Crystal record: CaInSiH (P3m1)

CaInSiH was modelled from SrInGeH (P3m1; itself a constructed crystal) by replacing Sr by Ca, then replacing Ge by Si.

How was it computed?
Structure relaxed by HSE06 in our DFT code. Also run on that structure: RPA@r2SCAN (VASP). Relaxed separately: r2SCAN (our DFT code).

Computing times, on virtual CPUs of a shared AMD EPYC server
Method | k-points | One run
HSE06 (our DFT code) | 8×8×6 | 44 s on 2 CPUs
r2SCAN (our DFT code) | 8×8×6 | 22 s on 1 CPU
rSCAN (GPAW) | 8×8×6 | not given
HISS (our DFT code) | 4×4×3 | 29 s on 1 CPU
RPA@r2SCAN (VASP) | n/a | not given
One run is the wall time to compute the 4-atom cell from scratch, at fixed geometry with those k-points, plus any analysis of its bands, orbitals and charges, which differs between methods. Semilocal runs correct the energies, forces and stresses of HISS (our DFT code) for a coarse k-mesh, and a single run's time leaves them out. The RPA's time for a cell covers about twenty starts of its program, on the primitive cell and several k-meshes, which count as one run.

The RPA's numerical error is about 5 meV per atom in a crystal with a clear gap and 15 in one without, or at times three times that, so it doesn't resolve smaller differences.

Where are the atoms?
The crystal is trigonal (P3m1). Its primitive cell in extended XYZ format, in Å:
4
Lattice="4.2983 0 0 -2.1492 3.7224 0 0 0 4.9873" pbc="T T T"
H 0 2.482 0.417
Si 2.149 1.241 3.069
Ca 0 0 4.96
In 0 2.482 2.333

Ca has 3 H at 2.52 Å; In has 1 H at 1.92 and 3 Si at 2.59 Å.

What is known of its stability?
At 0 K, HSE06 finds no imaginary vibration at the zone centre.

What does the calculation predict?
Band gap (eV): HSE06 gives 0.82, r2SCAN gives 0.60
Formation energy (eV/atom): HSE06 gives −0.252, r2SCAN gives −0.314, RPA@r2SCAN gives −0.219
Volume per atom (Å³): HSE06 gives 19.95, r2SCAN gives 19.88
Harmonic-mean electron mass (m_e): r2SCAN gives 0.261
Harmonic-mean hole mass (m_e): r2SCAN gives 0.53

In HSE06 the gap is indirect. Local-orbital LDA in the program CP2K disagrees on the band gap, giving 0.07 eV. The hybrid HISS in our DFT code disagrees on the harmonic-mean hole mass, giving 0.91 m_e. r2SCAN-L in the program VASP has no result, as it failed a test of convergence. The cohesive energies that follow leave out zero-point motion and spin-orbit coupling. Auxiliary-field quantum Monte Carlo (AFQMC, in our DFT code with VASP) gives a cohesive energy of 3.12 ± 0.06 eV/atom at the HSE06 geometry, while PBEsol gives 3.29, r2SCAN gives 3.19, Hartree-Fock gives 1.87 and the RPA on Hartree-Fock's orbitals gives 2.85.